Relaxed surfaces of TiMn2N3 (P-3m1)

Miller indices refer to the conventional cell with roughly a = 3.0 Å, c = 7.3 Å. A slab's termination, or an adsorbate's site, needn't be the most stable one. Unless it was free, the lattice is the bulk crystal's, which may come from another functional.

A (10-12) slab (8 Mn, 12 N and 4 Ti atoms), relaxed in RPBE:
24
Lattice="3.015 0 0 0 9.0296 0 0 0 21.1382" pbc="T T F"
N 1.507 1.513 7.388
N 1.507 4.48 7.352
Mn 0 6.021 7.37
N 1.507 7.601 7.366
Ti 0 0.041 7.506
Mn 0 3.003 7.468
Mn 1.507 4.516 9.348
N 0 0.001 9.423
Mn 1.507 1.576 9.53
Ti 1.507 7.467 9.495
N 0 3.011 9.562
N 0 6.042 9.553
N 1.507 1.514 11.576
Mn 0 2.949 11.608
Ti 0 6.088 11.644
N 1.507 7.514 11.583
N 1.507 4.524 11.714
Mn 0 0.01 11.791
Ti 1.507 4.485 13.632
Mn 1.507 1.522 13.67
N 0 0.046 13.786
N 0 3.012 13.75
N 0 5.954 13.771
Mn 1.507 7.533 13.766

A (10-12) slab with H added as an adsorbate (1 H, 16 Mn, 24 N and 8 Ti atoms, net moment 0.6 μB), relaxed in RPBE with the first 24 atoms held:
49
Lattice="6.0299 0 0 0 9.0296 0 0 0 21.1382" pbc="T T F"
N 1.507 1.513 6.138
N 4.522 1.513 6.138
N 1.507 4.48 6.102
N 4.522 4.48 6.102
Mn 0 6.021 6.12
Mn 3.015 6.021 6.12
N 1.507 7.601 6.116
N 4.522 7.601 6.116
Mn 0 3.003 6.218
Mn 3.015 3.003 6.218
Ti 0 0.041 6.256
Ti 3.015 0.041 6.256
Mn 1.507 4.516 8.098
Mn 4.522 4.516 8.098
N 0 0.001 8.173
N 3.015 0.001 8.173
Ti 1.507 7.467 8.245
Ti 4.522 7.467 8.245
Mn 1.507 1.576 8.28
Mn 4.522 1.576 8.28
N 0 3.011 8.312
N 3.015 3.011 8.312
N 0 6.042 8.303
N 3.015 6.042 8.303
Mn 0 8.983 10.179
N 1.48 1.479 10.332
N 4.55 1.479 10.332
Mn 0 2.926 10.375
Mn 3.015 2.958 10.382
Ti 0 6.097 10.405
Ti 3.015 6.119 10.363
N 1.499 7.538 10.397
N 4.531 7.538 10.397
N 1.499 4.542 10.464
N 4.531 4.542 10.464
Mn 3.015 9.025 10.545
Mn 1.522 1.531 12.436
Mn 4.508 1.531 12.436
Ti 1.509 4.499 12.374
Ti 4.521 4.499 12.374
N 0 3.004 12.498
N 3.015 3.017 12.471
N 0 5.961 12.532
N 3.015 0.044 12.563
N 3.015 5.957 12.555
Mn 1.529 7.504 12.561
Mn 4.501 7.504 12.561
N 0 0.022 13.013
H 0 0.093 14.045

A (10-12) slab (16 Mn, 24 N and 8 Ti atoms), relaxed in RPBE with the first 24 atoms held:
48
Lattice="6.0299 0 0 0 9.0296 0 0 0 21.1382" pbc="T T F"
N 1.507 1.513 6.138
N 4.522 1.513 6.138
N 1.507 4.48 6.102
N 4.522 4.48 6.102
Mn 0 6.021 6.12
Mn 3.015 6.021 6.12
N 1.507 7.601 6.116
N 4.522 7.601 6.116
Mn 0 3.003 6.218
Mn 3.015 3.003 6.218
Ti 0 0.041 6.256
Ti 3.015 0.041 6.256
Mn 1.507 4.516 8.098
Mn 4.522 4.516 8.098
N 0 0.001 8.173
N 3.015 0.001 8.173
Ti 1.507 7.467 8.245
Ti 4.522 7.467 8.245
Mn 1.507 1.576 8.28
Mn 4.522 1.576 8.28
N 0 3.011 8.312
N 3.015 3.011 8.312
N 0 6.042 8.303
N 3.015 6.042 8.303
N 1.509 1.516 10.328
N 4.521 1.516 10.328
N 1.508 7.514 10.334
N 4.522 7.514 10.334
Mn 0 2.949 10.358
Mn 3.015 2.949 10.358
Ti 0 6.092 10.393
Ti 3.015 6.091 10.392
Mn 0 0.009 10.533
Mn 3.015 0.007 10.541
N 1.507 4.526 10.466
N 4.523 4.526 10.466
Mn 1.507 1.523 12.42
Mn 4.523 1.523 12.42
Ti 1.508 4.487 12.383
Ti 4.522 4.487 12.383
N 0 0.041 12.53
N 3.015 0.041 12.537
N 0 3.014 12.501
N 3.015 3.014 12.5
N 0 5.958 12.525
N 3.015 5.957 12.525
Mn 1.507 7.533 12.52
Mn 4.523 7.533 12.52
